Relaxed point defects in Ge2Li4ZnTeSe6 (Cc)

Each is one defect in a periodic cell, named by the atoms that it adds and removes. Nearby atoms may have rearranged, and its site needn't be the most stable one. Unless it was free, the lattice is the bulk crystal's, which may come from another functional.

One Se vacancy (Ge8Li16Se23Te4Zn4, charge +2), loosely relaxed in r2SCAN+rVV10:
55
Lattice="-9.1024 -3.473 0.0294 0.7603 0 -10.6174 9.1024 -10.419 -0.0294" pbc="T T T"
Ge 0.647 -11.628 -10.591
Se -5.066 -4.463 -10.499
Se 4.031 -7.911 -10.379
Ge 4.681 -5.714 -10.026
Ge -4.475 -2.268 -10.007
Se -1.143 -5.832 -9.739
Se 7.966 -9.299 -9.58
Zn -0.814 -1.302 -9.293
Zn -0.737 -8.211 -9.197
Te 2.601 -11.522 -8.854
Te 2.606 -4.471 -8.94
Se -2.803 -9.04 -8.262
Li -5.924 -5.227 -8.296
Se -2.812 -2.206 -8.287
Li 3.318 -8.861 -8.207
Li -2.238 -4.592 -7.809
Li 6.92 -7.922 -7.649
Se 1.003 -8.208 -7.42
Se 0.827 -1.168 -7.295
Li 1.692 -5.939 -6.717
Se 5.129 -9.308 -6.567
Se -4.141 -5.78 -6.626
Li 1.735 -12.809 -6.464
Li 5.429 -11.695 -6.169
Li -3.483 -8.112 -6.034
Se -0.434 -4.602 -5.894
Se -0.316 -11.424 -5.841
Ge 0.847 -2.746 -5.645
Ge 0.329 -9.178 -5.393
Se 3.672 -5.926 -5.176
Se -5.416 -2.465 -4.901
Ge 4.314 -8.115 -4.765
Ge -4.724 -4.666 -4.695
Se -1.536 -8.116 -4.409
Zn -1.043 -5.823 -3.761
Zn -1.092 -11.918 -3.655
Te 2.25 -9.296 -3.638
Te 2.339 -2.563 -3.649
Se -3.096 -4.809 -2.986
Se 5.82 -8.255 -2.906
Li 2.937 -5.31 -2.903
Li 2.769 -11.939 -2.832
Li -2.63 -9.315 -2.307
Se 0.502 -12.685 -2.015
Se 0.64 -5.76 -2.02
Li -2.839 -2.531 -2.041
Li 1.294 -8.069 -1.255
Se -4.509 -8.016 -1.263
Li -7.845 -4.575 -1.322
Se 4.544 -11.41 -1.224
Li -3.837 -5.708 -0.72
Se -0.733 -9.43 -0.559
Li 5.264 -9.132 -0.557
Se -0.735 -2.449 -0.635
Ge -0.09 -4.669 -0.061

One Se vacancy (Ge8Li16Se23Te4Zn4, charge -2), loosely relaxed in r2SCAN+rVV10:
55
Lattice="-9.1024 -3.473 0.0294 0.7603 0 -10.6174 9.1024 -10.419 -0.0294" pbc="T T T"
Se -5.047 -4.539 -10.402
Ge -4.352 -2.227 -10.414
Se 4.041 -7.99 -10.216
Ge 4.659 -5.787 -9.952
Se 7.826 -9.279 -9.859
Se -1.279 -5.783 -9.766
Zn -0.739 -8.176 -9.265
Zn -0.822 -1.176 -9.101
Te 2.623 -11.6 -9
Te 2.55 -4.534 -8.912
Se -2.892 -2.146 -8.372
Li -5.922 -5.342 -8.27
Se -2.806 -9.027 -8.242
Li 3.103 -8.941 -8.105
Li -2.233 -4.507 -7.702
Li 6.94 -7.997 -7.622
Se 0.875 -8.091 -7.527
Se 0.957 -1.15 -7.363
Li 1.704 -12.727 -6.569
Li 1.651 -5.956 -6.634
Se -4.159 -5.794 -6.578
Se 5 -9.277 -6.508
Li 5.591 -11.643 -6.121
Se -0.225 -11.326 -5.936
Li -3.663 -8.209 -5.948
Se -0.372 -4.51 -5.869
Ge 0.259 -2.279 -5.405
Ge 0.517 -9.011 -5.214
Se 3.549 -6.114 -4.989
Se -5.444 -2.396 -4.924
Ge -4.828 -4.62 -4.703
Ge 4.397 -8.263 -4.493
Se -1.513 -1.035 -4.467
Se -1.708 -8.018 -4.429
Zn -0.878 -12.514 -3.983
Zn -1.251 -5.758 -3.874
Te 2.204 -2.395 -3.64
Te 2.855 -9.648 -2.976
Se 6.243 -8.126 -2.977
Li 2.746 -5.076 -2.914
Se -3.23 -4.67 -2.921
Li 3.156 -12.239 -2.571
Li -2.261 -2.407 -2.523
Li -2.517 -9.207 -2.38
Se 0.688 -12.705 -2.025
Se 0.49 -5.754 -2.026
Se -4.555 -8.182 -1.259
Li 1.4 -8.052 -1.261
Li -7.79 -4.596 -1.235
Li 5.023 -9.141 -1.03
Li -3.969 -5.815 -0.785
Se -0.687 -9.389 -0.626
Se -0.751 -2.396 -0.515
Ge -0.113 -11.624 -0.066
Ge -0.174 -4.665 -0.039

One Se vacancy (Ge8Li16Se23Te4Zn4, charge +1, atomic moments summing to 0.6 μB), loosely relaxed in r2SCAN+rVV10:
55
Lattice="-9.1024 -3.473 0.0294 0.7603 0 -10.6174 9.1024 -10.419 -0.0294" pbc="T T T"
Ge 0.643 -11.6 -10.576
Se -5.069 -4.484 -10.49
Se 4.024 -7.941 -10.329
Ge 4.684 -5.739 -10.004
Ge -4.456 -2.291 -10.011
Se -1.154 -5.827 -9.735
Se 7.948 -9.295 -9.627
Zn -0.751 -8.195 -9.184
Zn -0.726 -1.302 -9.228
Te 2.617 -11.537 -8.861
Te 2.593 -4.477 -8.941
Li -6.07 -5.132 -8.292
Se -2.794 -2.216 -8.313
Se -2.798 -9.067 -8.235
Li 3.325 -8.899 -8.169
Li -2.243 -4.624 -7.73
Li 6.938 -7.961 -7.649
Se 1.005 -8.262 -7.419
Se 0.73 -1.108 -7.247
Li 1.562 -5.96 -6.713
Se -4.262 -5.771 -6.619
Se 5.127 -9.302 -6.523
Li 1.786 -12.853 -6.447
Li 5.544 -11.709 -6.162
Li -3.516 -8.083 -6.028
Ge 1.332 -3.047 -6.003
Se -0.47 -4.571 -5.882
Se -0.296 -11.457 -5.829
Ge 0.303 -9.197 -5.383
Se 3.614 -5.912 -5.189
Se -5.33 -2.439 -4.907
Ge 4.286 -8.083 -4.743
Ge -4.78 -4.692 -4.629
Se -1.547 -8.116 -4.403
Zn -1 -5.773 -3.82
Zn -1.11 -11.944 -3.655
Te 2.239 -9.291 -3.636
Te 2.204 -2.385 -3.638
Li 2.887 -5.008 -2.959
Se -3.089 -4.862 -2.97
Li 2.77 -11.949 -2.872
Se 5.808 -8.221 -2.892
Li -2.588 -9.305 -2.293
Li -2.828 -2.565 -2.075
Se 0.501 -12.654 -2.004
Se 0.658 -5.761 -2.024
Li 1.329 -8.045 -1.263
Li -7.875 -4.545 -1.289
Se 4.54 -11.445 -1.248
Se -4.484 -8.067 -1.24
Li -3.85 -5.741 -0.726
Li 5.233 -9.156 -0.587
Se -0.751 -2.453 -0.63
Se -0.707 -9.392 -0.545
Ge -0.092 -4.672 -0.073

One Te vacancy (Ge8Li16Se24Te3Zn4, charge +2), loosely relaxed in r2SCAN+rVV10:
55
Lattice="-9.1024 -3.473 0.0294 0.7603 0 -10.6174 9.1024 -10.419 -0.0294" pbc="T T T"
Se 4.058 -8.024 -10.386
Se -5.133 -4.446 -10.296
Ge -3.936 -2.552 -10.156
Ge 4.662 -5.792 -10.046
Se -1.213 -5.781 -9.693
Se 8.026 -9.288 -9.57
Zn -0.579 -1.348 -9.166
Zn -0.82 -8.131 -9.071
Te 2.603 -4.577 -8.932
Se -2.699 -2.179 -8.265
Se -2.856 -9.081 -8.248
Li 3.244 -8.647 -8.138
Li -5.854 -5.441 -8.103
Li 6.84 -7.932 -7.62
Li -2.11 -4.595 -7.576
Se 0.942 -8.158 -7.352
Se 1.02 -1.186 -7.33
Se 5.001 -9.301 -6.589
Li 1.703 -5.884 -6.586
Se -4.044 -5.809 -6.534
Li 1.652 -12.823 -6.44
Li 5.595 -11.623 -6.015
Li -3.486 -8.157 -5.98
Se -0.333 -11.418 -5.928
Se -0.283 -4.523 -5.839
Ge 0.322 -2.301 -5.351
Ge 0.268 -9.198 -5.344
Se 3.68 -5.922 -5.081
Se -5.414 -2.432 -5.054
Ge 4.294 -8.121 -4.718
Ge -4.768 -4.642 -4.679
Se -1.544 -8.066 -4.372
Se -1.531 -1.164 -4.435
Zn 7.916 -9.194 -4.065
Zn -1.132 -5.678 -3.839
Te 2.235 -9.335 -3.618
Te 2.258 -2.37 -3.606
Li 2.789 -11.978 -2.955
Se 5.939 -8.313 -2.98
Li 2.795 -5.05 -2.933
Se -3.182 -4.768 -2.908
Li -2.584 -9.348 -2.412
Li -2.515 -2.387 -2.416
Se 0.477 -12.689 -2.082
Se 0.554 -5.753 -2.017
Li 1.393 -8.003 -1.356
Se 4.607 -11.53 -1.281
Se -4.49 -8.137 -1.285
Li -7.825 -4.557 -1.317
Li 5.283 -9.182 -0.663
Li -3.913 -5.811 -0.712
Se -0.693 -2.45 -0.584
Se -0.686 -9.301 -0.501
Ge -0.612 -11.566 -0.424
Ge -0.109 -4.69 -0.035

One Te vacancy (Ge8Li16Se24Te3Zn4, charge -2), loosely relaxed in r2SCAN+rVV10:
55
Lattice="-9.1024 -3.473 0.0294 0.7603 0 -10.6174 9.1024 -10.419 -0.0294" pbc="T T T"
Se 4.101 -8.015 -10.495
Ge 0.982 -11.663 -10.369
Se -5.283 -4.115 -10.228
Ge 4.686 -5.81 -10.037
Se 7.927 -9.29 -9.794
Ge 4.383 -12.164 -9.733
Se -1.204 -5.824 -9.701
Zn -0.728 -8.233 -9.24
Zn -0.811 -1.165 -9.123
Te 2.595 -4.604 -8.929
Li 3.198 -9.325 -8.476
Se -2.801 -9.124 -8.256
Li -5.858 -5.391 -8.236
Se -2.708 -2.228 -8.215
Li 6.914 -8.096 -7.803
Li -2.167 -4.546 -7.655
Se 1.041 -8.294 -7.421
Se 0.998 -1.223 -7.327
Se 4.96 -9.304 -6.679
Li 1.644 -5.965 -6.667
Se -4.069 -5.883 -6.57
Li 1.71 -12.845 -6.54
Li 5.743 -11.621 -6.11
Li -3.511 -8.247 -5.982
Se -0.331 -11.493 -5.947
Se -0.314 -4.514 -5.845
Ge 0.335 -9.286 -5.389
Ge 0.277 -2.263 -5.338
Se 3.575 -5.944 -5.096
Se -5.345 -2.45 -5.102
Ge 4.291 -8.149 -4.778
Ge -4.767 -4.672 -4.723
Se -1.487 -8.093 -4.43
Se -1.54 -1.151 -4.327
Zn 8.032 -9.157 -3.886
Zn -1.106 -5.7 -3.849
Te 2.294 -9.461 -3.644
Te 2.247 -2.337 -3.601
Se 5.965 -8.134 -3.093
Li 2.888 -12.209 -2.859
Li 2.858 -4.997 -2.902
Se -3.197 -4.851 -2.929
Li -2.467 -9.262 -2.268
Li -2.63 -2.414 -2.253
Se 0.558 -12.555 -2.084
Se 0.581 -5.726 -2.028
Se 4.603 -11.534 -1.285
Li 1.283 -8.073 -1.335
Se -4.47 -8.001 -1.204
Li -7.864 -4.402 -1.241
Li 5.342 -9.241 -0.887
Se -0.655 -9.414 -0.515
Li -4.158 -5.514 -0.54
Se -0.715 -2.428 -0.525
Ge -0.149 -4.65 -0.045

One Te vacancy (Ge8Li16Se24Te3Zn4, charge +1, atomic moments summing to 0.6 μB), loosely relaxed in r2SCAN+rVV10:
55
Lattice="-9.1024 -3.473 0.0294 0.7603 0 -10.6174 9.1024 -10.419 -0.0294" pbc="T T T"
Se 4.076 -8.027 -10.363
Se -5.125 -4.479 -10.312
Ge -3.927 -2.583 -10.164
Ge 4.653 -5.789 -10.043
Se -1.211 -5.786 -9.684
Se 8.236 -9.22 -9.449
Zn -0.785 -8.191 -9.185
Zn -0.624 -1.232 -9.197
Te 2.588 -4.587 -8.915
Se -2.846 -9.044 -8.275
Se -2.68 -2.239 -8.278
Li 3.223 -8.631 -8.102
Li -5.861 -5.444 -8.109
Li 6.814 -7.938 -7.697
Li -2.087 -4.631 -7.559
Se 0.903 -8.174 -7.35
Se 1.004 -1.226 -7.326
Se 5.015 -9.297 -6.585
Li 1.7 -5.924 -6.576
Li 1.56 -12.817 -6.473
Se -4.056 -5.803 -6.529
Li 5.566 -11.644 -6.085
Li -3.496 -8.16 -5.999
Se -0.422 -11.408 -5.903
Se -0.273 -4.547 -5.814
Ge 0.24 -9.212 -5.337
Ge 0.301 -2.308 -5.342
Se 3.695 -5.933 -5.092
Se -5.459 -2.427 -5.093
Ge 4.333 -8.133 -4.676
Ge -4.795 -4.625 -4.684
Se -1.57 -1.166 -4.478
Se -1.58 -8.06 -4.378
Zn 8.041 -9.23 -3.966
Zn -1.155 -5.697 -3.822
Te 2.224 -9.317 -3.618
Te 2.251 -2.375 -3.609
Li 2.834 -11.928 -2.965
Li 2.767 -5.059 -2.972
Se -3.199 -4.737 -2.913
Se 6.052 -8.296 -2.811
Li -2.468 -2.369 -2.418
Li -2.492 -9.246 -2.3
Se 0.597 -12.683 -2.114
Se 0.543 -5.745 -2.009
Se 4.654 -11.53 -1.262
Se -4.542 -8.137 -1.302
Li 1.399 -8.011 -1.337
Li -7.823 -4.52 -1.331
Ge -1.048 -11.591 -0.824
Li -3.898 -5.827 -0.719
Se -0.677 -2.425 -0.572
Se -0.602 -9.295 -0.518
Li 5.368 -9.259 -0.421
Ge -0.122 -4.674 -0.03

One Te vacancy (Ge8Li16Se24Te3Zn4, charge -1, atomic moments summing to 0.6 μB), loosely relaxed in r2SCAN+rVV10:
55
Lattice="-9.1024 -3.473 0.0294 0.7603 0 -10.6174 9.1024 -10.419 -0.0294" pbc="T T T"
Se 4.112 -8.031 -10.46
Ge 1.11 -11.644 -10.4
Se -5.192 -4.387 -10.338
Ge 4.706 -5.817 -10.042
Ge -4.64 -2.105 -9.937
Se 8.059 -9.251 -9.756
Se -1.198 -5.819 -9.682
Zn -0.723 -8.231 -9.236
Zn -0.839 -1.168 -9.161
Te 2.607 -4.622 -8.942
Se -2.789 -9.122 -8.264
Li 3.181 -8.918 -8.304
Se -2.838 -2.15 -8.262
Li -5.918 -5.426 -8.223
Li 6.939 -8.08 -7.787
Li -2.223 -4.501 -7.667
Se 0.961 -8.204 -7.356
Se 0.932 -1.242 -7.342
Se 4.969 -9.281 -6.651
Li 1.646 -5.904 -6.618
Se -4.095 -5.847 -6.586
Li 1.613 -12.883 -6.476
Li 5.685 -11.603 -6.076
Li -3.493 -8.196 -6.011
Se -0.357 -11.458 -5.888
Se -0.359 -4.518 -5.86
Ge 0.295 -9.248 -5.344
Ge 0.264 -2.29 -5.337
Se 3.626 -5.914 -5.103
Se -5.393 -2.442 -5.133
Ge 4.299 -8.118 -4.755
Ge -4.793 -4.657 -4.728
Se -1.54 -8.101 -4.378
Se -1.543 -1.136 -4.344
Zn -1.14 -5.71 -3.858
Zn 8.034 -9.151 -3.844
Te 2.263 -9.357 -3.626
Te 2.243 -2.381 -3.616
Li 2.852 -12.047 -2.962
Se 5.943 -8.211 -3.036
Li 2.852 -5.038 -2.907
Se -3.207 -4.805 -2.946
Li -2.595 -2.409 -2.293
Li -2.425 -9.358 -2.249
Se 0.607 -12.6 -2.058
Se 0.56 -5.71 -2.039
Se 4.587 -11.528 -1.303
Li 1.302 -8.014 -1.304
Li -7.862 -4.477 -1.304
Se -4.435 -8.092 -1.249
Li 5.375 -9.236 -0.77
Li -3.991 -5.677 -0.638
Se -0.581 -9.428 -0.491
Se -0.732 -2.429 -0.518
Ge -0.145 -4.658 -0.043

One Li vacancy (Ge8Li15Se24Te4Zn4, charge -1), loosely relaxed in r2SCAN+rVV10:
55
Lattice="-9.1024 -3.473 0.0294 0.7603 0 -10.6174 9.1024 -10.419 -0.0294" pbc="T T T"
Se -5.138 -4.491 -10.491
Se 4.074 -8.013 -10.396
Ge -4.402 -2.365 -10.055
Ge 4.682 -5.793 -10.041
Se 7.935 -9.284 -9.662
Se -1.182 -5.799 -9.678
Zn -0.74 -8.191 -9.182
Zn -0.694 -1.276 -9.247
Te 2.641 -11.538 -8.953
Te 2.614 -4.604 -8.918
Se -2.796 -9.109 -8.26
Li -5.882 -5.377 -8.293
Se -2.76 -2.175 -8.319
Li 3.176 -8.884 -8.243
Li 6.942 -8.012 -7.642
Li -2.17 -4.542 -7.61
Se 0.971 -1.217 -7.359
Se 0.944 -8.154 -7.327
Li 1.709 -12.819 -6.62
Se 4.978 -9.223 -6.585
Li 1.707 -5.876 -6.586
Se -4.135 -5.803 -6.567
Li 5.635 -11.595 -6.127
Li -3.505 -8.149 -6.017
Se -0.318 -11.477 -5.818
Se -0.281 -4.494 -5.839
Ge 0.28 -9.24 -5.332
Ge 0.309 -2.241 -5.336
Se -5.389 -2.397 -5.098
Se 3.65 -5.887 -5.028
Ge 4.304 -8.096 -4.677
Ge -4.82 -4.621 -4.691
Se -1.548 -8.077 -4.385
Se -1.576 -1.136 -4.433
Zn -1.114 -5.681 -3.857
Zn 8.021 -9.199 -3.812
Te 2.243 -9.369 -3.595
Te -6.941 -5.591 -3.472
Se 5.943 -8.24 -2.957
Se -3.172 -4.774 -2.956
Li 2.766 -12.146 -2.9
Li 2.746 -4.815 -2.924
Li -2.543 -9.331 -2.322
Li -2.465 -2.387 -2.297
Se 0.567 -5.759 -2.018
Se 0.523 -12.88 -1.94
Se 4.625 -11.583 -1.337
Se -4.482 -8.092 -1.264
Li 1.329 -8.036 -1.29
Li 5.269 -9.258 -0.724
Li -3.909 -5.721 -0.687
Se -0.531 -2.401 -0.587
Se -0.684 -9.398 -0.544
Ge -0.101 -11.656 -0.051
Ge -0.121 -4.64 -0.049

One Zn vacancy (Ge8Li16Se24Te4Zn3, charge -2), loosely relaxed in r2SCAN+rVV10:
55
Lattice="-9.1024 -3.473 0.0294 0.7603 0 -10.6174 9.1024 -10.419 -0.0294" pbc="T T T"
Se 4.115 -8.028 -10.395
Se -5.06 -4.493 -10.306
Ge 4.698 -5.805 -10.021
Ge -4.384 -2.274 -9.944
Se 8.037 -9.44 -9.742
Se -1.156 -5.788 -9.666
Zn -0.75 -8.155 -9.186
Te 2.63 -4.596 -8.951
Te 2.584 -11.506 -8.934
Se -2.715 -1.963 -8.386
Se -2.764 -9.166 -8.258
Li 3.203 -8.911 -8.239
Li -6.031 -5.329 -8.144
Li 6.984 -8.138 -7.813
Li -2.191 -4.335 -7.672
Se 0.956 -8.148 -7.334
Se 0.792 -1.226 -7.32
Li 1.691 -12.904 -6.649
Se 5.016 -9.283 -6.585
Se -4.109 -5.761 -6.581
Li 1.674 -5.846 -6.608
Li 5.656 -11.696 -6.132
Li -3.495 -8.124 -6.068
Se -0.323 -11.487 -5.872
Se -0.315 -4.487 -5.825
Ge 0.272 -9.257 -5.361
Ge 0.305 -2.225 -5.324
Se 3.669 -5.896 -5.087
Se -5.426 -2.447 -5.084
Ge 4.326 -8.104 -4.723
Ge -4.796 -4.645 -4.668
Se -1.557 -8.094 -4.411
Se -1.579 -1.17 -4.319
Zn 7.965 -9.215 -3.89
Zn -1.095 -5.698 -3.863
Te 2.252 -9.343 -3.639
Te 2.236 -2.326 -3.522
Li 2.791 -12.031 -2.962
Se 5.931 -8.23 -2.97
Li 2.798 -4.998 -2.922
Se -3.155 -4.789 -2.933
Li -2.527 -9.325 -2.322
Li -2.496 -2.396 -2.207
Se 0.554 -12.626 -2.05
Se 0.586 -5.843 -2.037
Se 4.541 -11.598 -1.342
Se -4.476 -8.099 -1.255
Li 1.371 -8.088 -1.276
Li -7.884 -4.502 -1.133
Li 5.333 -9.32 -0.692
Li -3.887 -5.726 -0.665
Se -0.687 -9.329 -0.548
Se -0.707 -2.464 -0.44
Ge -0.105 -4.635 -0.107
Ge -0.184 -11.609 -0.021

One Zn vacancy (Ge8Li16Se24Te4Zn3, charge -1, atomic moments summing to 0.6 μB), loosely relaxed in r2SCAN+rVV10:
55
Lattice="-9.1024 -3.473 0.0294 0.7603 0 -10.6174 9.1024 -10.419 -0.0294" pbc="T T T"
Ge 0.527 -4.679 -10.572
Se 4.089 -8.016 -10.423
Se -5.143 -4.525 -10.356
Ge -4.422 -2.319 -10.101
Ge 4.682 -5.804 -10.03
Se 8.112 -9.384 -9.759
Se -1.254 -5.889 -9.604
Zn -0.753 -8.245 -9.138
Te 2.675 -11.492 -8.944
Te 2.596 -4.562 -8.932
Se -2.563 -2.118 -8.628
Se -2.804 -9.188 -8.242
Li 3.241 -8.872 -8.242
Li -6.032 -5.29 -8.116
Li 7.022 -8.128 -7.799
Li -2.187 -4.473 -7.61
Se 0.973 -8.18 -7.34
Se 0.776 -1.208 -7.301
Li 1.709 -12.886 -6.667
Se 5.045 -9.292 -6.6
Li 1.68 -5.872 -6.597
Se -4.128 -5.819 -6.576
Li 5.849 -11.647 -6.148
Li -3.48 -8.16 -6.028
Se -0.29 -11.482 -5.864
Se -0.301 -4.494 -5.817
Ge 0.293 -9.249 -5.347
Ge 0.334 -2.239 -5.308
Se -5.304 -2.436 -5.231
Se 3.673 -5.922 -5.08
Ge 4.349 -8.124 -4.72
Ge -4.788 -4.64 -4.689
Se -1.534 -8.092 -4.384
Se -1.523 -1.176 -4.259
Zn 8 -9.194 -3.884
Zn -1.119 -5.693 -3.867
Te 2.259 -9.316 -3.615
Te -6.86 -5.749 -3.492
Li 2.819 -12.01 -3.118
Se 5.954 -8.246 -2.969
Li 2.804 -4.968 -2.924
Se -3.178 -4.805 -2.937
Li -2.516 -9.34 -2.31
Li -2.562 -2.427 -2.249
Se 0.613 -12.61 -2.068
Se 0.52 -5.642 -1.987
Se 4.533 -11.568 -1.428
Se -4.473 -8.112 -1.257
Li 1.338 -7.951 -1.303
Li -8.099 -4.463 -1.007
Li 5.355 -9.295 -0.684
Li -3.934 -5.75 -0.674
Se -0.655 -9.3 -0.542
Se -1.044 -2.481 -0.17
Ge -0.106 -11.565 -0.058

One Ge vacancy (Ge7Li16Se24Te4Zn4, charge -4), loosely relaxed in r2SCAN+rVV10:
55
Lattice="-9.1024 -3.473 0.0294 0.7603 0 -10.6174 9.1024 -10.419 -0.0294" pbc="T T T"
Se 4.048 -7.999 -10.603
Se -5.025 -4.562 -10.421
Ge -4.384 -2.371 -10.042
Ge 4.702 -5.847 -9.903
Se -1.223 -5.936 -9.77
Se 7.932 -9.256 -9.692
Zn -0.66 -1.256 -9.277
Zn -0.815 -8.149 -9.181
Te 2.63 -11.567 -8.96
Te 2.638 -4.806 -8.877
Li 3.173 -8.829 -8.408
Li -5.922 -5.678 -8.286
Se -2.779 -2.132 -8.301
Se -2.689 -9.326 -8.183
Li -2.197 -4.603 -7.946
Li 7.019 -8.148 -7.591
Se 0.982 -8.123 -7.301
Se 1.013 -1.218 -7.32
Se 4.966 -9.329 -6.663
Li 1.787 -12.861 -6.612
Se -4.062 -5.691 -6.645
Li 1.828 -5.841 -6.469
Li 5.619 -11.688 -6.059
Li -3.548 -8.09 -6.145
Se -0.365 -4.53 -6.149
Se -0.212 -11.507 -5.837
Ge 0.345 -2.412 -5.392
Ge 0.312 -9.221 -5.337
Se -5.44 -2.389 -5.017
Se 3.792 -5.936 -4.872
Ge 4.355 -8.168 -4.743
Ge -4.894 -4.691 -4.688
Se -1.56 -8.12 -4.424
Se -1.494 -1.226 -4.416
Zn -1.035 -5.678 -4.037
Zn 8.086 -9.291 -3.904
Te 2.281 -2.784 -3.642
Te 2.217 -9.181 -3.522
Li 2.807 -11.832 -2.951
Se 6.025 -8.358 -3.018
Se -3.13 -4.818 -3.05
Se 0.675 -5.242 -2.495
Li -2.516 -9.362 -2.273
Li 2.818 -6.395 -2.297
Li -2.333 -2.495 -2.213
Se 0.633 -12.709 -2.034
Se 4.671 -11.643 -1.341
Li -7.787 -4.669 -1.349
Se -4.548 -8.235 -1.245
Li -3.795 -5.882 -0.783
Li 5.259 -9.281 -0.744
Se -0.591 -9.368 -0.536
Se -0.59 -2.369 -0.487
Li -0.103 -4.761 -0.199
Ge -0.124 -11.598 -0.072

One Ge vacancy (Ge7Li16Se24Te4Zn4, charge -3, atomic moments summing to 0.6 μB), loosely relaxed in r2SCAN+rVV10:
55
Lattice="-9.1024 -3.473 0.0294 0.7603 0 -10.6174 9.1024 -10.419 -0.0294" pbc="T T T"
Se 4.027 -7.937 -10.616
Se -4.997 -4.571 -10.421
Ge -4.396 -2.365 -10.033
Ge 4.727 -5.799 -9.92
Se -1.139 -5.936 -9.813
Se 7.905 -9.246 -9.677
Zn -0.728 -1.246 -9.285
Zn -0.792 -8.158 -9.213
Te 2.617 -11.584 -8.953
Te 2.665 -4.717 -8.89
Li 3.187 -8.838 -8.43
Li -5.953 -5.602 -8.29
Se -2.807 -2.173 -8.276
Se -2.669 -9.304 -8.196
Li -2.225 -4.662 -7.997
Li 7.001 -8.135 -7.587
Se 0.993 -8.138 -7.322
Se 0.964 -1.205 -7.335
Se 4.971 -9.373 -6.669
Li 1.749 -12.867 -6.615
Se -4.096 -5.799 -6.615
Li 1.851 -5.853 -6.546
Se -0.366 -4.524 -6.173
Li -3.462 -8.175 -6.095
Li 5.537 -11.743 -6.044
Se -0.225 -11.495 -5.829
Ge 0.266 -2.378 -5.419
Ge 0.349 -9.22 -5.346
Se -5.511 -2.571 -4.953
Se 3.794 -5.962 -4.918
Ge 4.356 -8.195 -4.761
Ge -4.777 -4.786 -4.66
Se -1.499 -8.098 -4.373
Se -1.558 -1.213 -4.429
Zn -0.98 -5.671 -4.099
Zn 8.069 -9.276 -3.9
Te 2.143 -2.716 -3.572
Te 2.245 -9.239 -3.511
Se 6.009 -8.348 -3.02
Se -3.07 -4.846 -3.024
Li 2.798 -11.891 -2.896
Se 0.781 -5.158 -2.551
Li 2.96 -6.401 -2.35
Li -2.498 -9.365 -2.256
Li -2.402 -2.427 -2.216
Se 0.61 -12.722 -2.027
Se 4.645 -11.603 -1.315
Se -4.516 -8.19 -1.267
Li -7.823 -4.624 -1.25
Li 5.24 -9.239 -0.727
Li -3.759 -5.876 -0.735
Se -0.567 -9.377 -0.549
Se -0.658 -2.337 -0.511
Li -0.051 -4.674 -0.185
Ge -0.145 -11.606 -0.065

One interstitial Se atom (Ge8Li16Se25Te4Zn4, charge -2), loosely relaxed in r2SCAN+rVV10:
57
Lattice="-9.1024 -3.473 0.0294 0.7603 0 -10.6174 9.1024 -10.419 -0.0294" pbc="T T T"
Se 4.126 -7.958 -10.446
Se -5.04 -4.508 -10.304
Ge 4.64 -5.728 -10.069
Ge -4.388 -2.289 -9.958
Se -1.185 -5.759 -9.773
Se 7.984 -9.197 -9.737
Zn -0.667 -8.164 -9.43
Zn -0.724 -1.153 -9.133
Te 2.697 -11.367 -8.973
Te 2.544 -4.669 -8.807
Se -2.784 -8.959 -8.401
Li 3.422 -8.488 -8.162
Li -5.904 -5.492 -8.196
Se -2.716 -2.206 -8.242
Se 1.004 -8.584 -7.786
Li 7.035 -7.878 -7.648
Li -2.046 -4.585 -7.603
Se 0.993 -1.233 -7.341
Li 1.745 -12.8 -6.721
Se 5.157 -9.317 -6.667
Li 1.468 -6.351 -6.557
Se -4.078 -5.652 -6.551
Li 5.632 -11.658 -6.072
Li -3.407 -8.038 -6.032
Se -0.242 -11.621 -5.94
Se -0.587 -7.919 -5.947
Se -0.273 -4.563 -5.73
Se 3.685 -6.034 -5.374
Ge 0.31 -2.309 -5.35
Se -5.498 -2.309 -5.071
Ge 4.357 -8.199 -4.779
Ge -4.778 -4.475 -4.678
Se -1.544 -1.236 -4.383
Ge -0.276 -9.709 -4.313
Zn 8.044 -9.296 -4.068
Se -2.329 -7.639 -3.824
Te 2.358 -9.277 -3.591
Zn -1.313 -5.506 -3.633
Te 2.303 -2.352 -3.64
Li 2.846 -5.084 -3.201
Se 6.048 -8.286 -3.072
Li 2.861 -11.843 -2.884
Se -3.29 -4.36 -2.824
Li -2.703 -9.441 -2.219
Li -2.431 -2.147 -2.197
Se 0.62 -12.727 -2.064
Se 0.592 -5.629 -2.029
Li 1.403 -7.969 -1.361
Se -4.621 -8.061 -1.341
Li -7.684 -4.534 -1.28
Se 4.665 -11.517 -1.225
Se -0.67 -9.386 -0.776
Li 5.309 -9.156 -0.81
Li -3.9 -5.725 -0.795
Se -0.595 -2.344 -0.48
Ge -0.032 -11.573 -0.109
Ge -0.065 -4.611 -0.013
